Relaxed structures from a DFT study of B at the coincidence interface of Ir(111) with N-terminated TiN(111)

They can include metastable forms and reference structures, such as a clean host or a free molecule. Learned potentials proposed many of the starting structures, and made any amorphous part.

A slab (BIr92N52Ti39), relaxed in r2SCAN with the first 42 atoms held:
184
Lattice="10.8748 0 0 -5.4374 9.4178 0 0 0 32.82" pbc="T T F"
Ti 7.55 0.943 12.436
Ti 2.505 2.425 12.401
Ti 5.468 3.04 12.425
Ti 3.389 5.272 12.439
Ti 1.255 7.512 12.445
Ti 4.16 8.182 12.442
Ti -3.866 8.955 12.449
Ti 4.538 0.226 12.466
Ti -0.409 1.743 12.467
Ti 8.428 3.881 12.514
Ti 0.479 4.67 12.451
Ti 6.262 5.952 12.511
Ti -1.74 6.808 12.533
N 2.851 0.74 13.329
N 0.884 2.955 13.33
N 3.794 3.553 13.324
N 10.812 0.065 13.394
N 5.825 1.366 13.387
N 6.695 4.219 13.409
N -1.159 5.136 13.415
N 1.765 5.807 13.392
N 4.616 6.474 13.442
N -3.465 7.292 13.416
N -0.461 7.974 13.44
N 8.801 2.199 13.454
N 2.506 8.688 13.609
Ir -0.15 0.739 15.307
Ir 2.589 0.84 15.314
Ir 7.947 0.832 15.347
Ir 5.299 0.951 15.302
Ir -1.645 3.09 15.284
Ir 1.109 3.146 15.314
Ir 3.842 3.274 15.309
Ir 6.533 3.368 15.304
Ir -0.319 5.431 15.304
Ir 2.393 5.567 15.305
Ir 5.172 5.687 15.282
Ir -4.112 7.881 15.308
Ir -1.414 7.909 15.284
Ir 1.184 7.924 15.351
Ir 3.858 7.929 15.352
Ir -2.922 5.562 15.462
N 2.924 0.715 6.503
N 5.856 1.442 6.509
N 8.779 2.173 6.516
N 0.83 2.898 6.504
N 3.766 3.619 6.5
N 6.695 4.344 6.516
N -1.259 5.071 6.519
N 1.67 5.795 6.51
N 4.604 6.518 6.514
N -3.349 7.237 6.519
N -0.423 7.96 6.517
N 2.508 8.69 6.511
N 5.433 9.413 6.511
Ti 1.252 1.207 7.238
Ti 4.179 1.926 7.234
Ti 2.091 4.101 7.235
Ti 5.02 4.828 7.249
Ti 2.93 6.999 7.25
Ti 9.197 0.482 7.251
Ti 7.102 2.654 7.256
Ti -0.843 3.379 7.255
Ti -2.93 5.551 7.268
Ti 0 6.269 7.261
Ti 5.858 7.729 7.258
Ti -2.093 8.445 7.256
Ti 0.833 9.167 7.251
N 4.593 0.233 8.787
N 7.528 0.961 8.792
N -0.421 1.693 8.786
N 2.507 2.41 8.777
N 5.443 3.137 8.788
N 8.365 3.868 8.808
N 0.409 4.591 8.793
N 3.349 5.306 8.782
N 6.279 6.029 8.807
N -1.682 6.755 8.812
N 1.251 7.483 8.794
N 4.18 8.205 8.792
N -3.767 8.923 8.794
Ti 10.838 0.026 9.909
Ti 2.918 0.705 9.873
Ti 5.848 1.398 9.902
Ti 8.749 2.167 9.926
Ti 0.818 2.911 9.877
Ti 3.781 3.62 9.864
Ti 6.694 4.333 9.918
Ti -1.254 5.077 9.929
Ti 1.711 5.804 9.905
Ti 4.615 6.544 9.921
Ti -3.358 7.244 9.926
Ti -0.402 7.938 9.932
Ti 2.509 8.685 9.914
N 9.193 0.479 11.139
N 1.239 1.211 11.084
N 4.181 1.914 11.077
N 7.115 2.635 11.124
N -0.84 3.384 11.118
N 2.101 4.109 11.08
N 5.026 4.821 11.108
N 0.012 6.287 11.13
N 2.931 7.006 11.136
N 5.836 7.729 11.126
N -2.102 8.445 11.119
N 0.839 9.166 11.138
N -2.93 5.551 11.16
Ir 1.194 0.069 17.504
Ir 3.9 0.08 17.519
Ir 6.59 0.084 17.528
Ir 9.327 0.066 17.526
Ir -0.204 2.396 17.504
Ir 2.517 2.423 17.493
Ir 7.919 2.412 17.499
Ir 5.213 2.458 17.501
Ir -1.57 4.732 17.539
Ir 1.137 4.747 17.501
Ir 3.85 4.791 17.508
Ir 6.553 4.809 17.541
Ir -0.176 7.116 17.517
Ir 2.508 7.119 17.529
Ir 5.239 7.164 17.501
Ir -2.877 7.149 17.559
Ir 1.157 1.643 19.724
Ir 3.873 1.65 19.742
Ir 6.593 1.648 19.714
Ir 9.31 1.635 19.721
Ir -0.208 3.988 19.724
Ir 2.512 3.992 19.742
Ir 5.237 3.999 19.745
Ir 7.951 3.991 19.731
Ir 1.156 6.343 19.723
Ir 3.873 6.353 19.731
Ir 6.591 6.351 19.741
Ir -2.922 8.704 19.75
Ir -0.191 8.708 19.74
Ir 2.52 8.7 19.72
Ir 5.238 8.702 19.715
Ir -1.56 6.341 19.761
Ir -0.207 0.855 21.944
Ir 7.957 0.851 21.949
Ir -1.564 3.204 21.948
Ir 5.233 0.847 21.952
Ir 2.521 0.856 21.957
Ir 1.172 3.21 21.962
Ir 3.871 3.208 21.961
Ir 6.577 3.211 21.959
Ir -2.919 5.563 21.967
Ir -0.199 5.557 21.955
Ir 2.51 5.565 21.959
Ir 5.244 5.565 21.964
Ir -4.281 7.927 21.96
Ir -1.56 7.916 21.996
Ir 1.164 7.919 21.96
Ir 3.878 7.904 21.955
Ir -1.562 4.761 24.145
Ir -2.931 7.134 24.15
Ir -0.192 7.131 24.143
Ir 1.147 0.092 24.159
Ir 3.876 0.072 24.165
Ir 6.605 0.086 24.155
Ir 9.316 0.067 24.159
Ir -0.219 2.423 24.177
Ir 7.968 2.42 24.173
Ir 2.483 2.454 24.191
Ir 5.268 2.45 24.177
Ir 1.181 4.786 24.183
Ir 3.877 4.819 24.234
Ir 6.573 4.785 24.186
Ir 2.544 7.096 24.197
Ir 5.21 7.099 24.198
B 3.882 3.377 25.613
Ir 1.067 1.65 26.304
Ir 6.688 1.649 26.299
Ir 7.949 3.946 26.285
Ir -0.203 3.952 26.286
Ir -1.561 6.333 26.327
Ir 1.054 6.379 26.294
Ir 6.7 6.381 26.293
Ir -2.965 8.705 26.33
Ir -0.149 8.707 26.329
Ir 2.569 8.721 26.287
Ir 5.184 8.721 26.288
Ir 3.879 1.513 26.366

A slab (BIr93N52Ti39), relaxed in r2SCAN with the first 42 atoms held:
185
Lattice="10.8748 0 0 -5.4374 9.4178 0 0 0 32.82" pbc="T T F"
Ti 7.55 0.943 12.436
Ti 2.505 2.425 12.401
Ti 5.468 3.04 12.425
Ti 3.389 5.272 12.439
Ti 1.255 7.512 12.445
Ti 4.16 8.182 12.442
Ti -3.866 8.955 12.449
Ti 4.538 0.226 12.466
Ti -0.409 1.743 12.467
Ti 8.428 3.881 12.514
Ti 0.479 4.67 12.451
Ti 6.262 5.952 12.511
Ti -1.74 6.808 12.533
N 2.851 0.74 13.329
N 0.884 2.955 13.33
N 3.794 3.553 13.324
N 10.812 0.065 13.394
N 5.825 1.366 13.387
N 6.695 4.219 13.409
N -1.159 5.136 13.415
N 1.765 5.807 13.392
N 4.616 6.474 13.442
N -3.465 7.292 13.416
N -0.461 7.974 13.44
N 8.801 2.199 13.454
N 2.506 8.688 13.609
Ir -0.15 0.739 15.307
Ir 2.589 0.84 15.314
Ir 7.947 0.832 15.347
Ir 5.299 0.951 15.302
Ir -1.645 3.09 15.284
Ir 1.109 3.146 15.314
Ir 3.842 3.274 15.309
Ir 6.533 3.368 15.304
Ir -0.319 5.431 15.304
Ir 2.393 5.567 15.305
Ir 5.172 5.687 15.282
Ir -4.112 7.881 15.308
Ir -1.414 7.909 15.284
Ir 1.184 7.924 15.351
Ir 3.858 7.929 15.352
Ir -2.922 5.562 15.462
N 2.926 0.716 6.504
N 5.858 1.442 6.509
N 8.781 2.174 6.516
N 0.832 2.898 6.504
N 3.768 3.619 6.501
N 6.697 4.344 6.516
N -1.257 5.071 6.519
N 1.672 5.795 6.51
N 4.606 6.518 6.514
N -3.347 7.238 6.519
N -0.421 7.961 6.517
N 2.51 8.69 6.512
N 5.435 9.413 6.512
Ti 1.254 1.207 7.239
Ti 4.181 1.926 7.234
Ti 2.094 4.101 7.236
Ti 5.022 4.828 7.249
Ti 2.932 7 7.25
Ti 9.199 0.483 7.252
Ti 7.105 2.654 7.256
Ti -0.84 3.379 7.256
Ti -2.928 5.551 7.268
Ti 0.002 6.269 7.261
Ti 5.86 7.729 7.259
Ti -2.09 8.445 7.256
Ti 0.835 9.168 7.251
N 4.595 0.233 8.787
N 7.53 0.961 8.792
N -0.419 1.693 8.786
N 2.508 2.411 8.778
N 5.445 3.137 8.788
N 8.367 3.868 8.808
N 0.411 4.591 8.793
N 3.35 5.306 8.783
N 6.281 6.03 8.807
N -1.681 6.755 8.812
N 1.252 7.483 8.793
N 4.182 8.206 8.792
N -3.766 8.923 8.794
Ti 10.839 0.026 9.909
Ti 2.92 0.706 9.874
Ti 5.849 1.399 9.902
Ti 8.751 2.167 9.927
Ti 0.82 2.911 9.877
Ti 3.782 3.62 9.865
Ti 6.696 4.333 9.918
Ti -1.252 5.076 9.927
Ti 1.712 5.805 9.905
Ti 4.617 6.544 9.922
Ti -3.356 7.244 9.926
Ti -0.401 7.939 9.931
Ti 2.511 8.685 9.913
N 9.194 0.479 11.139
N 1.239 1.211 11.084
N 4.182 1.914 11.078
N 7.116 2.635 11.124
N -0.839 3.385 11.118
N 2.102 4.109 11.08
N 5.027 4.821 11.108
N 0.013 6.288 11.13
N 2.932 7.006 11.136
N 5.837 7.729 11.127
N -2.101 8.445 11.119
N 0.84 9.166 11.138
N -2.929 5.551 11.16
Ir 1.198 0.066 17.503
Ir 3.902 0.08 17.514
Ir 6.592 0.082 17.527
Ir 9.327 0.065 17.528
Ir -0.202 2.394 17.507
Ir 2.518 2.419 17.495
Ir 7.921 2.409 17.5
Ir 5.214 2.454 17.505
Ir -1.57 4.728 17.542
Ir 1.135 4.746 17.503
Ir 3.849 4.789 17.511
Ir 6.553 4.805 17.538
Ir -2.875 7.148 17.546
Ir -0.174 7.112 17.511
Ir 2.507 7.117 17.535
Ir 5.239 7.162 17.5
Ir 1.153 1.631 19.727
Ir 3.881 1.641 19.747
Ir 6.599 1.645 19.718
Ir 9.311 1.632 19.727
Ir -0.215 3.985 19.73
Ir 2.505 3.983 19.725
Ir 5.237 3.996 19.742
Ir 7.948 3.989 19.732
Ir 1.16 6.345 19.739
Ir 6.591 6.346 19.73
Ir 3.874 6.35 19.732
Ir -2.917 8.691 19.743
Ir -0.187 8.706 19.731
Ir 2.525 8.703 19.723
Ir 5.241 8.698 19.714
Ir -1.567 6.343 19.75
Ir -0.212 0.845 21.962
Ir 2.514 0.856 21.956
Ir 5.247 0.852 21.952
Ir 7.963 0.852 21.978
Ir -1.574 3.2 21.968
Ir 1.156 3.197 21.951
Ir 3.866 3.201 21.959
Ir 6.582 3.21 21.954
Ir -0.2 5.548 21.956
Ir -2.919 5.559 21.967
Ir 2.513 5.557 21.954
Ir 5.239 5.562 21.969
Ir -4.273 7.919 21.952
Ir -1.557 7.912 21.971
Ir 1.168 7.919 21.957
Ir 3.88 7.905 21.954
Ir 6.619 0.079 24.149
Ir 2.516 2.428 24.143
Ir 1.168 4.766 24.131
Ir -2.909 7.137 24.134
Ir 2.538 7.091 24.15
Ir 1.144 0.066 24.151
Ir 3.915 0.074 24.157
Ir 9.31 0.054 24.213
Ir -0.255 2.39 24.2
Ir 7.939 2.42 24.216
Ir 5.211 2.457 24.152
Ir -1.568 4.761 24.157
Ir 3.876 4.776 24.177
Ir 6.546 4.776 24.193
Ir 5.216 7.091 24.185
Ir -0.172 7.151 24.153
Ir 1.162 1.601 26.299
Ir 3.804 1.673 26.301
Ir 2.392 3.914 26.286
Ir -0.229 4.008 26.299
Ir 7.956 4.072 26.309
Ir 1.157 6.257 26.299
Ir -1.492 6.37 26.333
Ir 6.749 6.431 26.292
Ir -2.859 8.737 26.336
Ir -0.159 8.717 26.337
Ir 5.316 8.658 26.31
Ir 6.398 2.129 26.414
Ir 2.858 8.266 26.416
B 7.077 0.332 26.701

A slab (BIr93N52Ti39), relaxed in r2SCAN with the first 42 atoms held:
185
Lattice="10.8748 0 0 -5.4374 9.4178 0 0 0 32.82" pbc="T T F"
Ti 7.55 0.943 12.436
Ti 2.505 2.425 12.401
Ti 5.468 3.04 12.425
Ti 3.389 5.272 12.439
Ti 1.255 7.512 12.445
Ti 4.16 8.182 12.442
Ti -3.866 8.955 12.449
Ti 4.538 0.226 12.466
Ti -0.409 1.743 12.467
Ti 8.428 3.881 12.514
Ti 0.479 4.67 12.451
Ti 6.262 5.952 12.511
Ti -1.74 6.808 12.533
N 2.851 0.74 13.329
N 0.884 2.955 13.33
N 3.794 3.553 13.324
N 10.812 0.065 13.394
N 5.825 1.366 13.387
N 6.695 4.219 13.409
N -1.159 5.136 13.415
N 1.765 5.807 13.392
N 4.616 6.474 13.442
N -3.465 7.292 13.416
N -0.461 7.974 13.44
N 8.801 2.199 13.454
N 2.506 8.688 13.609
Ir -0.15 0.739 15.307
Ir 2.589 0.84 15.314
Ir 7.947 0.832 15.347
Ir 5.299 0.951 15.302
Ir -1.645 3.09 15.284
Ir 1.109 3.146 15.314
Ir 3.842 3.274 15.309
Ir 6.533 3.368 15.304
Ir -0.319 5.431 15.304
Ir 2.393 5.567 15.305
Ir 5.172 5.687 15.282
Ir -4.112 7.881 15.308
Ir -1.414 7.909 15.284
Ir 1.184 7.924 15.351
Ir 3.858 7.929 15.352
Ir -2.922 5.562 15.462
B 3.35 5.314 6.162
N 3.701 3.889 6.434
N 1.938 5.721 6.438
N 4.407 6.331 6.445
N 2.939 0.744 6.476
N 5.812 1.489 6.479
N 8.779 2.179 6.489
N 0.82 2.867 6.534
N 6.73 4.357 6.547
N -1.199 5.091 6.49
N -3.371 7.241 6.49
N -0.406 7.942 6.486
N 2.485 8.72 6.537
N 5.42 9.36 6.479
Ti 4.147 2.004 7.174
Ti 0.077 6.265 7.198
Ti 5.826 7.681 7.214
Ti -2.088 8.449 7.246
Ti 9.202 0.512 7.27
Ti 1.241 1.141 7.251
Ti 7.118 2.642 7.277
Ti -0.868 3.373 7.28
Ti -2.862 5.579 7.28
Ti 0.783 9.216 7.261
Ti 1.955 3.974 7.465
Ti 5.203 4.792 7.484
Ti 2.886 7.187 7.478
N 4.598 0.236 8.726
N 2.517 2.419 8.729
N 5.43 3.147 8.739
N 0.432 4.598 8.743
N -1.678 6.756 8.748
N 1.256 7.472 8.742
N 4.18 8.194 8.743
N -3.773 8.925 8.723
N 7.517 0.984 8.763
N -0.434 1.672 8.759
N 8.394 3.869 8.781
N 6.269 6.038 8.756
N 3.355 5.309 8.896
Ti 2.901 0.7 9.862
Ti 5.842 1.427 9.896
Ti 8.752 2.164 9.933
Ti 0.799 2.875 9.93
Ti 3.782 3.637 9.921
Ti -1.22 5.074 9.922
Ti -3.347 7.224 9.917
Ti -0.392 7.957 9.916
Ti 5.377 9.416 9.907
Ti 6.74 4.334 9.974
Ti 1.722 5.804 9.955
Ti 4.602 6.526 9.97
Ti 2.497 8.714 9.961
N 9.195 0.486 11.147
N 1.243 1.202 11.08
N 4.178 1.906 11.072
N 7.12 2.632 11.13
N -0.84 3.381 11.124
N 2.093 4.096 11.096
N 5.04 4.817 11.127
N 0.009 6.293 11.124
N 5.845 7.733 11.123
N -2.1 8.447 11.099
N 0.827 9.171 11.137
N -2.92 5.56 11.159
N 2.931 7.018 11.155
Ir 1.196 0.067 17.503
Ir 3.901 0.079 17.518
Ir 6.591 0.082 17.528
Ir 9.327 0.065 17.527
Ir -0.204 2.394 17.505
Ir 2.516 2.421 17.495
Ir 7.92 2.41 17.497
Ir 5.213 2.456 17.502
Ir -1.571 4.728 17.542
Ir 1.135 4.746 17.504
Ir 3.849 4.791 17.509
Ir 6.552 4.806 17.538
Ir -2.876 7.149 17.546
Ir -0.175 7.114 17.513
Ir 2.507 7.118 17.531
Ir 5.238 7.162 17.499
Ir 1.156 1.637 19.725
Ir 3.873 1.646 19.742
Ir 6.591 1.646 19.716
Ir 9.309 1.633 19.723
Ir -0.21 3.987 19.728
Ir 2.51 3.987 19.735
Ir 5.235 3.996 19.744
Ir 7.948 3.989 19.731
Ir -1.568 6.343 19.748
Ir 1.158 6.338 19.734
Ir 6.588 6.345 19.732
Ir 3.871 6.35 19.734
Ir -2.92 8.693 19.741
Ir -0.189 8.707 19.742
Ir 2.519 8.698 19.721
Ir 5.238 8.7 19.714
Ir -4.277 7.921 21.948
Ir -0.209 0.852 21.95
Ir 2.512 0.86 21.963
Ir 5.243 0.852 21.958
Ir 7.955 0.852 21.954
Ir -1.569 3.203 21.956
Ir 1.163 3.205 21.955
Ir 3.874 3.2 21.971
Ir 6.58 3.211 21.953
Ir -0.2 5.549 21.962
Ir -2.922 5.56 21.962
Ir 2.514 5.568 21.967
Ir 5.235 5.563 21.972
Ir -1.564 7.911 21.976
Ir 1.165 7.92 21.963
Ir 3.878 7.908 21.953
Ir 1.133 0.065 24.147
Ir 3.891 0.069 24.145
Ir 1.174 4.784 24.148
Ir -2.926 7.13 24.139
Ir -0.192 7.14 24.143
Ir 6.608 0.077 24.161
Ir 9.312 0.072 24.175
Ir -0.238 2.404 24.189
Ir 2.531 2.43 24.16
Ir 7.952 2.42 24.179
Ir 5.228 2.466 24.197
Ir -1.579 4.758 24.152
Ir 3.879 4.781 24.199
Ir 6.541 4.772 24.197
Ir 2.55 7.107 24.193
Ir 5.206 7.092 24.191
Ir 1.174 1.6 26.3
Ir 3.845 1.605 26.306
Ir 6.617 1.668 26.286
Ir 2.385 3.916 26.294
Ir -0.227 4.027 26.299
Ir 7.923 3.958 26.29
Ir -1.55 6.345 26.325
Ir 1.113 6.337 26.303
Ir 6.707 6.416 26.292
Ir -2.915 8.711 26.327
Ir -0.168 8.719 26.328
Ir 2.555 8.705 26.285
Ir 5.191 8.694 26.289

A slab (Ir93N52Ti39), relaxed in r2SCAN with the first 42 atoms held:
184
Lattice="10.8748 0 0 -5.4374 9.4178 0 0 0 32.82" pbc="T T F"
Ti 7.55 0.943 12.436
Ti 2.505 2.425 12.401
Ti 5.468 3.04 12.425
Ti 3.389 5.272 12.439
Ti 1.255 7.512 12.445
Ti 4.16 8.182 12.442
Ti -3.866 8.955 12.449
Ti 4.538 0.226 12.466
Ti -0.409 1.743 12.467
Ti 8.428 3.881 12.514
Ti 0.479 4.67 12.451
Ti 6.262 5.952 12.511
Ti -1.74 6.808 12.533
N 2.851 0.74 13.329
N 0.884 2.955 13.33
N 3.794 3.553 13.324
N 10.812 0.065 13.394
N 5.825 1.366 13.387
N 6.695 4.219 13.409
N -1.159 5.136 13.415
N 1.765 5.807 13.392
N 4.616 6.474 13.442
N -3.465 7.292 13.416
N -0.461 7.974 13.44
N 8.801 2.199 13.454
N 2.506 8.688 13.609
Ir -0.15 0.739 15.307
Ir 2.589 0.84 15.314
Ir 7.947 0.832 15.347
Ir 5.299 0.951 15.302
Ir -1.645 3.09 15.284
Ir 1.109 3.146 15.314
Ir 3.842 3.274 15.309
Ir 6.533 3.368 15.304
Ir -0.319 5.431 15.304
Ir 2.393 5.567 15.305
Ir 5.172 5.687 15.282
Ir -4.112 7.881 15.308
Ir -1.414 7.909 15.284
Ir 1.184 7.924 15.351
Ir 3.858 7.929 15.352
Ir -2.922 5.562 15.462
N 2.927 0.718 6.504
N 5.86 1.444 6.51
N 8.783 2.175 6.517
N 0.834 2.9 6.505
N 3.77 3.621 6.502
N 6.698 4.345 6.517
N -1.256 5.073 6.519
N 1.674 5.797 6.511
N 4.608 6.519 6.515
N -3.345 7.239 6.519
N -0.419 7.962 6.517
N 2.511 8.691 6.512
N 5.437 9.415 6.512
Ti 1.256 1.209 7.24
Ti 4.182 1.928 7.235
Ti 2.095 4.103 7.237
Ti 9.201 0.484 7.253
Ti 7.106 2.655 7.257
Ti -0.839 3.38 7.257
Ti 5.024 4.83 7.25
Ti -2.926 5.553 7.268
Ti 0.003 6.271 7.261
Ti 2.934 7.001 7.251
Ti 5.862 7.731 7.26
Ti -2.089 8.447 7.256
Ti 0.837 9.169 7.252
N 4.596 0.235 8.787
N 7.531 0.963 8.792
N -0.418 1.694 8.787
N 2.51 2.412 8.778
N 5.446 3.138 8.788
N 8.368 3.869 8.808
N 0.412 4.592 8.793
N 3.352 5.307 8.783
N 6.282 6.031 8.807
N -1.679 6.757 8.811
N 1.254 7.485 8.794
N 4.184 8.207 8.792
N -3.765 8.925 8.794
Ti 10.841 0.027 9.909
Ti 2.921 0.707 9.875
Ti 5.85 1.4 9.902
Ti 8.752 2.168 9.927
Ti 0.821 2.913 9.877
Ti 3.784 3.621 9.865
Ti 6.697 4.335 9.919
Ti -1.251 5.078 9.928
Ti 1.713 5.806 9.905
Ti 4.619 6.545 9.922
Ti -3.355 7.245 9.927
Ti -0.4 7.94 9.932
Ti 2.512 8.686 9.914
N 9.195 0.48 11.139
N 1.241 1.211 11.084
N 4.183 1.915 11.078
N 7.117 2.635 11.124
N -0.838 3.385 11.119
N 2.103 4.109 11.08
N 5.028 4.822 11.109
N 0.014 6.288 11.13
N 2.933 7.007 11.136
N 5.837 7.73 11.127
N -2.1 8.447 11.12
N 0.842 9.167 11.138
N -2.928 5.552 11.16
Ir 1.195 0.067 17.503
Ir 3.901 0.079 17.517
Ir 6.59 0.082 17.528
Ir 9.326 0.065 17.527
Ir -0.204 2.394 17.505
Ir 2.516 2.42 17.496
Ir 7.919 2.41 17.498
Ir 5.213 2.455 17.502
Ir -1.57 4.728 17.542
Ir 1.135 4.745 17.504
Ir 3.849 4.79 17.509
Ir 6.552 4.806 17.538
Ir -2.876 7.148 17.547
Ir -0.175 7.113 17.514
Ir 2.507 7.117 17.531
Ir 5.238 7.162 17.5
Ir 1.156 1.636 19.725
Ir 3.872 1.645 19.742
Ir 6.591 1.645 19.716
Ir 9.309 1.632 19.722
Ir -0.21 3.986 19.728
Ir 2.51 3.987 19.735
Ir 5.234 3.996 19.744
Ir 7.948 3.988 19.732
Ir -1.568 6.342 19.748
Ir 1.158 6.337 19.734
Ir 3.871 6.35 19.734
Ir 6.588 6.345 19.732
Ir -2.92 8.692 19.741
Ir -0.189 8.707 19.741
Ir 2.519 8.698 19.721
Ir 5.239 8.7 19.714
Ir -0.21 0.852 21.95
Ir -4.278 7.92 21.947
Ir 2.512 0.859 21.963
Ir 5.242 0.851 21.958
Ir 7.955 0.851 21.954
Ir -1.569 3.201 21.956
Ir 1.163 3.204 21.955
Ir 3.874 3.199 21.972
Ir 6.58 3.21 21.953
Ir -0.2 5.548 21.962
Ir -2.922 5.559 21.962
Ir 2.514 5.567 21.967
Ir 5.235 5.562 21.972
Ir -1.564 7.91 21.976
Ir 1.165 7.919 21.963
Ir 3.878 7.907 21.953
Ir 1.132 0.064 24.147
Ir 3.891 0.068 24.145
Ir 1.174 4.783 24.147
Ir -2.926 7.129 24.139
Ir -0.192 7.139 24.142
Ir 6.608 0.076 24.16
Ir 9.312 0.071 24.175
Ir -0.237 2.403 24.188
Ir 2.531 2.429 24.16
Ir 7.952 2.419 24.179
Ir 5.228 2.464 24.197
Ir -1.58 4.756 24.152
Ir 3.879 4.779 24.199
Ir 6.541 4.771 24.197
Ir 2.55 7.106 24.193
Ir 5.206 7.091 24.191
Ir 1.174 1.599 26.3
Ir 3.845 1.603 26.305
Ir 6.618 1.666 26.286
Ir 2.385 3.915 26.294
Ir -0.227 4.026 26.299
Ir 7.923 3.957 26.289
Ir -1.55 6.344 26.324
Ir 1.112 6.336 26.303
Ir 6.707 6.415 26.292
Ir -2.915 8.709 26.327
Ir -0.168 8.718 26.328
Ir 2.554 8.705 26.285
Ir 5.191 8.693 26.289
